Relaxed structures from a DFT study of an O vacancy holding one H in amorphous In-Ga oxide (In:Ga = 3:1)

They can include metastable forms and reference structures, such as a clean host or a free molecule. Learned potentials proposed many of the starting structures, and made any amorphous part.

A periodic cell (Ga18HIn54O107, charge +1), relaxed in r2SCAN:
180
Lattice="13.3473 0 0 0 13.3473 0 0 0 13.3473" pbc="T T T"
In 8.535 12.166 0.132
O 10.311 0.188 0.323
O 3.655 4.84 0.308
In 7.927 6.98 0.333
Ga 5.562 5.064 0.474
O 7.362 0.573 0.627
O 4.365 0.66 0.827
In 10.42 9.767 0.824
O 1.889 1.581 0.876
In 3.743 2.7 0.858
O 5.803 3.295 0.904
In 0.3 11 0.944
In 2.954 9.155 1.111
In 1.939 5.861 1.183
O 9.47 5.977 1.247
O 11.577 3.897 1.432
O 0.031 6.882 1.356
In 0.118 2.568 1.52
O 6.799 11.14 1.453
O 6.377 6.26 1.627
In 2.696 13.093 1.697
O 8.963 8.574 1.78
O 4.983 9.109 1.787
In 7.462 2.34 1.899
O 9.575 11.543 1.889
O 11.991 10.047 2.134
O 3.374 11.11 2.083
Ga 10.459 0.005 2.222
O 3.138 7.19 2.283
O 11.887 1.344 2.406
O 1.271 9.456 2.35
O 1.056 4.442 2.454
O 0.837 12.286 2.528
O 9.153 1.212 2.8
In 12.47 5.371 2.773
Ga 9.566 7.049 2.757
In 8.148 10.239 2.857
O 3.672 3.091 2.979
O 8.423 3.848 3.035
In 5.378 7.425 3.002
In 12.956 8.302 2.989
In 5.288 10.886 3.097
In 10.393 2.843 3.217
O 11.285 7.063 3.256
O 1.044 1.918 3.425
O 3.921 13.342 3.543
O 6.354 1.636 3.616
O 11.432 12.509 3.706
Ga 4.536 1.72 3.779
O 6.577 9.078 3.762
Ga 11.424 10.722 3.819
In 1.965 10.892 3.79
In 13.187 0.357 3.858
Ga 7.454 5.123 3.945
O 8.225 6.808 3.952
O 11.874 3.927 4.136
O 5.667 5.58 4.152
In 2.423 7.219 4.239
In 2.007 3.512 4.259
O 0.411 6.725 4.274
O 7.249 11.616 4.321
O 9.76 10.194 4.358
O 12.72 9.694 4.679
O 3.961 10.931 4.783
In 7.151 0.318 4.997
O 4.304 7.798 4.959
O 2.029 9.18 5.139
O 1.54 12.525 5.127
O 2.683 5.353 5.262
In 7.324 8.194 5.518
Ga 8.762 11.225 5.505
O 3.848 1.829 5.576
O 10.106 2.388 5.572
O 7.891 4.674 5.681
In 3.63 12.931 5.661
O 9.067 13.015 5.674
O 12.5 0.901 5.8
H 8.843 8.871 5.916
Ga 4.006 9.432 5.855
In 4.7 5.742 6.017
In 12.033 3.232 6.105
O 0.778 3.589 6.121
Ga 0.463 9.217 6.134
Ga 8.544 3.09 6.178
In 0.471 5.777 6.233
O 5.621 12.919 6.355
O 7.179 1.875 6.499
O 11.773 5.404 6.548
O 5.819 9.623 6.541
In 10.619 0.549 6.67
O 6.303 6.941 6.857
In 0.452 12.758 6.855
In 4.941 2.329 7.241
O 0.48 7.709 7.16
O 8.504 10.756 7.239
O 0.244 10.645 7.259
O 9.072 7.011 7.409
O 5.475 4.346 7.519
In 7.664 5.479 7.628
Ga 10.8 6.496 7.596
O 3.401 9.383 7.622
In 6.489 11.395 7.586
O 2.71 12.417 7.777
O 3.858 6.537 7.872
O 8.723 3.614 7.98
O 11.916 12.676 7.984
O 0.924 1.034 8.07
O 11.298 8.364 8.109
O 11.894 2.607 8.204
O 0.92 5.235 8.249
In 5.238 8.348 8.209
In 1.21 3.167 8.294
In 9.042 8.951 8.345
In 11.901 10.631 8.424
O 9.668 0.943 8.508
In 7.705 1.606 8.631
O 3.141 2.26 8.651
Ga 3.255 10.867 8.711
Ga 2.324 6.22 8.819
O 5.697 1.486 8.948
O 7.392 12.727 9.046
Ga 2.435 0.434 9.094
O 7.081 8.998 9.069
O 5.037 11.177 9.102
O 10.62 5.496 9.187
In 13.124 7.928 9.212
In 10.357 3.396 9.416
In 5.035 5.391 9.448
O 10.09 10.663 9.449
In 12.634 0.903 9.46
O 7.165 5.889 9.652
O 1.699 7.59 9.824
In 9.432 12.618 9.797
O 3.037 4.973 10.009
O 4.887 7.564 10.203
O 12.733 9.868 10.216
O 0.467 2.601 10.284
O 2.458 10.309 10.251
O 8.49 2.728 10.418
O 9.453 8.073 10.387
In 5.693 12.71 10.367
O 0.961 13.095 10.397
O 3.614 0.218 10.524
In 4.489 2.217 10.554
O 11.209 0.139 10.742
Ga 10.468 6.524 10.699
In 7.077 7.754 10.721
O 5.581 3.925 10.794
O 12.29 6.948 10.894
In 3.064 8.399 11.115
In 10.749 9.611 11.205
In 7.566 4.453 11.274
In 0.904 11.135 11.375
O 11.146 3.583 11.482
O 8.447 12.994 11.55
O 6.025 1.113 11.662
Ga 12.871 3.102 11.791
In 2.336 4.621 11.872
O 9.302 5.714 11.877
O 3.038 2.589 12.035
In 1.745 0.836 12.164
In 8.158 1.552 12.152
O 5.804 11.806 12.315
O 6.56 5.85 12.443
O 1.919 6.719 12.517
O 9.478 10.563 12.53
Ga 11.71 13.346 12.516
O 7.238 8.598 12.576
O 12.956 1.422 12.722
In 13.303 7.637 12.681
O 4.003 9.176 12.69
O 12.44 11.628 12.667
O 0.589 4.102 12.918
O 11.428 8.535 12.871
O 1.083 9.48 12.888
O 1.781 12.268 13.113
Ga 5.732 0.079 13.214
O 8.43 3.259 13.268
In 10.19 4.399 13.318
In 5.833 9.939 13.312

A periodic cell (Ga18HIn54O107, charge +1), relaxed in HSE06:
180
Lattice="13.3473 0 0 0 13.3473 0 0 0 13.3473" pbc="T T T"
In 8.607 12.199 0.114
O 10.387 0.142 0.333
O 3.644 4.803 0.329
In 7.868 6.959 0.344
Ga 5.554 5.021 0.49
O 7.371 0.55 0.625
O 4.357 0.637 0.806
In 10.393 9.742 0.825
O 1.891 1.579 0.9
In 3.741 2.673 0.887
O 5.793 3.259 0.936
In 0.297 10.999 0.951
In 2.935 9.151 1.11
In 1.932 5.87 1.187
O 9.434 5.988 1.22
O 11.561 3.919 1.417
O 0.027 6.889 1.359
In 0.121 2.583 1.518
O 6.737 11.12 1.493
O 6.326 6.256 1.621
In 2.71 13.076 1.701
O 8.938 8.583 1.787
O 4.952 9.068 1.779
In 7.465 2.312 1.918
O 9.552 11.528 1.875
O 11.981 10.036 2.111
O 3.367 11.092 2.091
Ga 10.495 0.02 2.214
O 3.107 7.187 2.298
O 11.905 1.377 2.405
O 1.04 4.458 2.442
O 1.262 9.461 2.356
O 0.85 12.288 2.525
Ga 9.547 7.049 2.74
O 9.188 1.23 2.763
In 12.453 5.378 2.757
In 8.138 10.26 2.864
O 3.669 3.071 3.008
O 8.4 3.835 3.048
In 5.357 7.41 3.01
In 12.948 8.301 2.983
In 5.269 10.828 3.087
In 10.389 2.861 3.2
O 11.275 7.065 3.21
O 1.012 1.96 3.437
O 3.887 0.004 3.548
O 6.359 1.583 3.628
O 11.467 12.499 3.638
In 13.196 0.37 3.841
Ga 4.542 1.705 3.806
O 6.558 9.069 3.75
Ga 11.423 10.718 3.792
In 1.966 10.893 3.79
O 8.221 6.8 3.943
Ga 7.456 5.122 3.966
O 11.829 3.965 4.131
In 1.989 3.544 4.237
O 5.67 5.591 4.17
In 2.404 7.23 4.246
O 0.402 6.734 4.287
O 7.281 11.606 4.347
O 9.768 10.214 4.353
O 12.7 9.678 4.663
O 3.965 10.917 4.772
In 7.15 0.295 5.038
O 4.281 7.796 4.962
O 2.013 9.189 5.141
O 1.557 12.512 5.134
O 2.678 5.36 5.253
In 7.306 8.217 5.508
Ga 8.787 11.242 5.51
O 3.897 1.783 5.61
O 10.105 2.408 5.585
O 7.889 4.671 5.698
In 3.647 12.913 5.661
O 9.093 13.029 5.694
O 12.493 0.869 5.775
H 8.842 8.85 5.883
Ga 4.001 9.43 5.858
In 4.691 5.757 6.019
In 12.014 3.272 6.094
O 0.755 3.601 6.111
Ga 0.438 9.222 6.125
Ga 8.542 3.091 6.204
In 0.475 5.794 6.246
O 5.635 12.865 6.36
O 7.187 1.868 6.515
O 5.812 9.614 6.543
O 11.79 5.421 6.57
In 10.628 0.593 6.699
O 6.307 6.946 6.846
In 0.442 12.774 6.832
O 0.469 7.725 7.172
O 0.199 10.663 7.224
O 8.505 10.736 7.23
In 4.941 2.351 7.261
O 9.09 7.021 7.433
O 5.446 4.36 7.504
In 7.676 5.507 7.62
Ga 10.818 6.513 7.616
O 3.412 9.384 7.624
In 6.503 11.372 7.602
O 2.72 12.416 7.781
O 3.868 6.541 7.891
O 8.71 3.634 7.998
O 11.929 12.702 7.988
O 0.93 1.032 8.059
O 11.307 8.369 8.13
O 11.804 2.558 8.157
O 0.987 5.22 8.223
In 5.249 8.347 8.201
In 1.236 3.159 8.261
In 9.062 8.958 8.344
In 11.911 10.674 8.444
O 9.628 0.912 8.514
In 7.697 1.597 8.641
O 3.139 2.263 8.66
Ga 3.267 10.871 8.704
Ga 2.338 6.231 8.849
O 5.704 1.504 8.944
O 7.099 8.996 9.049
Ga 2.441 0.432 9.094
O 5.047 11.145 9.105
O 7.376 12.704 9.082
O 10.645 5.498 9.194
In 13.137 7.972 9.225
In 12.646 0.916 9.445
In 10.352 3.41 9.418
In 5.036 5.389 9.439
O 10.101 10.675 9.452
O 7.148 5.916 9.642
O 1.704 7.604 9.843
In 9.43 12.62 9.81
O 3.06 5.021 10.062
O 0.405 2.645 10.213
O 4.901 7.595 10.193
O 12.74 9.896 10.212
O 2.457 10.323 10.244
O 8.481 2.741 10.42
O 9.462 8.082 10.393
In 5.678 12.673 10.378
O 0.996 13.131 10.413
O 3.655 0.201 10.489
In 4.502 2.195 10.564
O 11.242 0.118 10.72
O 5.598 3.904 10.745
Ga 10.479 6.533 10.698
In 7.088 7.784 10.699
O 12.292 6.988 10.896
In 3.097 8.433 11.088
In 7.566 4.474 11.231
In 10.759 9.613 11.203
In 0.933 11.155 11.39
O 11.139 3.576 11.477
O 8.501 13.043 11.566
O 6.016 1.081 11.671
Ga 12.867 3.103 11.764
O 9.307 5.691 11.847
In 2.346 4.607 11.896
O 3.036 2.565 12.027
In 8.092 1.579 12.141
In 1.748 0.835 12.198
O 5.822 11.78 12.317
O 6.56 5.787 12.465
O 1.9 6.696 12.544
O 9.492 10.563 12.525
Ga 11.749 13.343 12.487
O 7.198 8.563 12.574
O 12.98 1.425 12.687
In 13.31 7.65 12.691
O 3.986 9.186 12.693
O 12.499 11.643 12.652
O 0.594 4.07 12.9
O 11.447 8.565 12.867
O 1.086 9.489 12.903
O 1.804 12.274 13.12
Ga 5.743 0.039 13.231
O 8.435 3.228 13.295
In 10.163 4.391 13.308
In 5.822 9.925 13.327
